Relaxed structures from a DFT study of the reaction Br* + H* → HBr(g) (recombinative desorption) at two neighbouring atoms of a step's edge (Si-Br and Si-H) on otherwise H-covered 4H-SiC(000-1) with bilayer steps

They can include metastable forms and reference structures, such as a clean host or a free molecule. Learned potentials proposed many of the starting structures, and made any amorphous part.

A slab (BrC80H71Si80), relaxed in r2SCAN+rVV10 with the first 96 atoms held:
232
Lattice="12.2996 0 0 0 21.3035 0 0 0 22.5" pbc="T T F"
H 0 0 6
H 3.075 0 6
H 6.15 0 6
H 9.225 0 6
H 1.537 2.663 6
H 4.612 2.663 6
H 7.687 2.663 6
H 10.762 2.663 6
H 0 5.326 6
H 3.075 5.326 6
H 6.15 5.326 6
H 9.225 5.326 6
H 1.537 7.989 6
H 4.612 7.989 6
H 7.687 7.989 6
H 10.762 7.989 6
H 0 10.652 6
H 3.075 10.652 6
H 6.15 10.652 6
H 9.225 10.652 6
H 1.537 13.315 6
H 4.612 13.315 6
H 7.687 13.315 6
H 10.762 13.315 6
H 0 15.978 6
H 3.075 15.978 6
H 6.15 15.978 6
H 9.225 15.978 6
H 1.537 18.641 6
H 4.612 18.641 6
H 7.687 18.641 6
H 10.762 18.641 6
Si 0 0 7.49
Si 3.075 0 7.49
Si 6.15 0 7.49
Si 9.225 0 7.49
Si 1.537 2.663 7.49
Si 4.612 2.663 7.49
Si 7.687 2.663 7.49
Si 10.762 2.663 7.49
Si 0 5.326 7.49
Si 3.075 5.326 7.49
Si 6.15 5.326 7.49
Si 9.225 5.326 7.49
Si 1.537 7.989 7.49
Si 4.612 7.989 7.49
Si 7.687 7.989 7.49
Si 10.762 7.989 7.49
Si 0 10.652 7.49
Si 3.075 10.652 7.49
Si 6.15 10.652 7.49
Si 9.225 10.652 7.49
Si 1.537 13.315 7.49
Si 4.612 13.315 7.49
Si 7.687 13.315 7.49
Si 10.762 13.315 7.49
Si 0 15.978 7.49
Si 3.075 15.978 7.49
Si 6.15 15.978 7.49
Si 9.225 15.978 7.49
Si 1.537 18.641 7.49
Si 4.612 18.641 7.49
Si 7.687 18.641 7.49
Si 10.762 18.641 7.49
C 0 1.775 8.117
C 3.075 1.775 8.117
C 6.15 1.775 8.117
C 9.225 1.775 8.117
C 1.537 4.438 8.117
C 4.612 4.438 8.117
C 7.687 4.438 8.117
C 10.762 4.438 8.117
C 0 7.101 8.117
C 3.075 7.101 8.117
C 6.15 7.101 8.117
C 9.225 7.101 8.117
C 1.537 9.764 8.117
C 4.612 9.764 8.117
C 7.687 9.764 8.117
C 10.762 9.764 8.117
C 0 12.427 8.117
C 3.075 12.427 8.117
C 6.15 12.427 8.117
C 9.225 12.427 8.117
C 1.537 15.09 8.117
C 4.612 15.09 8.117
C 7.687 15.09 8.117
C 10.762 15.09 8.117
C 0 17.753 8.117
C 3.075 17.753 8.117
C 6.15 17.753 8.117
C 9.225 17.753 8.117
C 1.537 20.416 8.117
C 4.612 20.416 8.117
C 7.687 20.416 8.117
C 10.762 20.416 8.117
Si 0 1.779 10.002
Si 3.075 1.779 10.003
Si 6.15 1.78 10.003
Si 9.225 1.779 10.002
Si 1.537 4.441 9.999
Si 4.611 4.439 9.996
Si 7.689 4.439 9.996
Si 10.762 4.441 9.999
Si 0 7.103 10.001
Si 3.073 7.101 9.997
Si 6.15 7.089 10.003
Si 9.226 7.101 9.997
Si 1.536 9.762 9.999
Si 4.609 9.756 10.006
Si 7.691 9.756 10.006
Si 10.763 9.762 9.999
Si 0 12.424 9.998
Si 3.074 12.423 9.998
Si 6.15 12.424 9.997
Si 9.225 12.423 9.998
Si 1.537 15.091 10.008
Si 4.612 15.09 10.008
Si 7.687 15.09 10.008
Si 10.762 15.09 10.008
Si 0 17.748 10.014
Si 3.075 17.748 10.014
Si 6.15 17.748 10.014
Si 9.225 17.748 10.014
Si 1.538 20.423 9.986
Si 4.613 20.423 9.986
Si 7.687 20.423 9.986
Si 10.762 20.423 9.986
C 1.537 0.888 10.591
C 4.612 0.889 10.591
C 7.687 0.889 10.591
C 10.763 0.889 10.591
C 0 3.555 10.591
C 3.074 3.554 10.591
C 6.15 3.556 10.591
C 9.225 3.553 10.591
C 1.537 6.216 10.583
C 4.606 6.212 10.573
C 7.694 6.212 10.573
C 10.763 6.216 10.583
C 0 8.875 10.632
C 3.072 8.874 10.631
C 9.227 8.874 10.631
C 1.537 11.535 10.63
C 4.613 11.533 10.628
C 7.686 11.533 10.628
C 10.762 11.535 10.629
C 0 14.196 10.628
C 3.075 14.196 10.628
C 6.15 14.195 10.628
C 9.224 14.195 10.628
C 0 19.537 10.567
C 3.075 19.537 10.567
C 6.15 19.537 10.567
C 9.225 19.538 10.567
C 6.15 8.857 10.668
C 1.537 16.868 10.663
C 4.613 16.867 10.664
C 7.687 16.867 10.664
C 10.762 16.868 10.663
H 1.537 0.883 11.692
H 4.612 0.884 11.692
H 7.687 0.884 11.692
H 10.762 0.884 11.692
H 0 3.558 11.692
H 3.077 3.559 11.692
H 6.15 3.566 11.692
H 9.223 3.559 11.692
H 1.539 6.201 11.682
H 4.601 6.19 11.67
H 7.7 6.19 11.67
H 10.761 6.2 11.682
H 0 19.585 11.661
H 3.075 19.585 11.661
H 6.15 19.585 11.661
H 9.225 19.585 11.661
Si 0 8.874 12.513
Si 3.066 8.87 12.511
Si 6.15 8.918 12.547
Si 9.233 8.87 12.511
Si 1.536 11.522 12.52
Si 4.609 11.53 12.516
Si 7.691 11.53 12.516
Si 10.764 11.522 12.519
Si 0 14.179 12.516
Si 3.074 14.18 12.516
Si 6.15 14.179 12.516
Si 9.225 14.18 12.516
Si 1.537 16.848 12.564
Si 4.612 16.847 12.564
Si 7.687 16.847 12.564
Si 10.762 16.848 12.564
H 0 7.474 13.041
H 3.054 7.473 13.036
H 9.245 7.474 13.036
C 1.535 9.745 13.121
C 4.602 9.749 13.125
C 7.698 9.749 13.125
C 10.764 9.745 13.12
C 0 12.405 13.116
C 3.073 12.405 13.116
C 6.15 12.403 13.115
C 9.227 12.405 13.116
C 1.537 15.055 13.115
C 4.612 15.054 13.115
C 7.687 15.054 13.115
C 10.762 15.055 13.114
C 0 17.605 13.312
C 3.075 17.605 13.312
C 6.15 17.605 13.313
C 9.225 17.605 13.313
H 0 18.696 13.3
H 3.076 18.695 13.299
H 6.149 18.695 13.299
H 9.224 18.696 13.3
Br 6.15 6.942 13.727
H 1.537 9.744 14.22
H 10.763 9.744 14.22
H 4.594 9.755 14.224
H 7.704 9.755 14.224
H 0 12.411 14.217
H 3.075 12.41 14.217
H 6.15 12.409 14.216
H 9.224 12.41 14.217
H 1.537 15.043 14.215
H 4.612 15.042 14.216
H 7.688 15.042 14.216
H 10.762 15.043 14.215
H 0 17.305 14.369
H 3.074 17.305 14.369
H 6.149 17.306 14.37
H 9.225 17.306 14.369
